Relaxed crystal structures

EuH2B2O3 (P31m), relaxed in r2SCAN:
{"group": "P31m", "cell": {"a": 4.454, "c": 4.166}, "sites": [["Eu", "1a", 0, 0, 0.476], ["B", "2b", "1/3", "2/3", 0.0334], ["H", "2b", "1/3", "2/3", 0.342], ["O", "3c", 0.3811, 0, -0.0738]]}

EuSiB2O6 (P1), relaxed in r2SCAN:
{"group": "P1", "cell": {"a": 4.907, "b": 4.475, "c": 4.948, "alpha": 96.42, "beta": 107.2, "gamma": 93.78}, "sites": [["Eu", "1a", 0, 0, 0], ["Si", "1a", 0.3498, 0.5224, 0.6436], ["B", "1a", 0.7599, 0.241, 0.4706], ["B", "1a", 0.5785, 0.6804, 0.2362], ["O", "1a", 1.0469, 0.3896, 0.6753], ["O", "1a", 0.8007, 0.9204, 0.4105], ["O", "1a", 0.4818, 0.7641, 0.9371], ["O", "1a", 0.5589, 0.261, 0.6339], ["O", "1a", 0.6871, 0.3889, 0.2215], ["O", "1a", 0.3225, 0.6653, 0.3458]]}

EuH2B2O5 (Cm), relaxed in r2SCAN:
{"group": "Cm", "cell": {"a": 4.737, "b": 8.249, "c": 5.545, "beta": 112.68}, "sites": [["Eu", "2a", 0, 0, 0], ["H", "4b", 0.1093, 0.2694, 0.6414], ["B", "4b", 0.1375, 0.3322, 0.3058], ["O", "2a", 0.5949, 0, 0.2049], ["O", "4b", 0.2661, 0.3239, 0.5954], ["O", "4b", 0.3402, 0.251, 0.1965]]}

EuH4B2O2 (P1), relaxed in r2SCAN:
{"group": "P1", "cell": {"a": 4.406, "b": 4.362, "c": 4.591, "alpha": 102.6, "beta": 102.65, "gamma": 98.55}, "sites": [["Eu", "1a", 0.04, 0.98, 0.98], ["B", "1a", 0.6631, 0.1756, 0.4637], ["B", "1a", 0.5375, 0.5941, 0.187], ["O", "1a", 0.767, 0.8673, 0.4126], ["O", "1a", 0.6339, 0.2883, 0.1813], ["H", "1a", -0.1333, 0.3693, 0.6883], ["H", "1a", 0.4051, 0.1485, 0.5345], ["H", "1a", 0.4975, 0.6402, 0.9223], ["H", "1a", 0.2698, 0.5799, 0.2461]]}

EuH2B2O3 (P321), relaxed in r2SCAN:
{"group": "P321", "cell": {"a": 4.422, "c": 4.159}, "sites": [["Eu", "1b", 0, 0, 0.5], ["B", "2d", "1/3", "2/3", 0.0946], ["H", "2d", "1/3", "2/3", 0.4084], ["O", "3e", 0.3679, 0, 0]]}

EuH2B2O3 (P63cm), relaxed in r2SCAN:
{"group": "P6_3cm", "cell": {"a": 4.452, "c": 8.386}, "sites": [["Eu", "2a", 0, 0, 0.275], ["B", "4b", "1/3", "2/3", 0.0512], ["H", "4b", "1/3", "2/3", 0.2048], ["O", "6c", 0.3817, 0, -0.0021]]}

EuH2B2O3 (P21), relaxed in r2SCAN:
{"group": "P2_1", "cell": {"a": 4.365, "b": 4.184, "c": 8.266, "beta": 91.62}, "sites": [["Eu", "2a", 0.7362, 0.37, 0.3417], ["B", "2a", 0.1799, 0.8963, 0.1629], ["B", "2a", 0.6757, 0.875, 0.9969], ["O", "2a", 0.8597, 0.8191, 0.1406], ["O", "2a", 0.2365, 0.2373, 0.1529], ["O", "2a", 0.6358, 0.2342, 0.9688], ["H", "2a", 0.2698, 0.7996, 0.298], ["H", "2a", 0.7535, 0.8569, 0.4985]]}
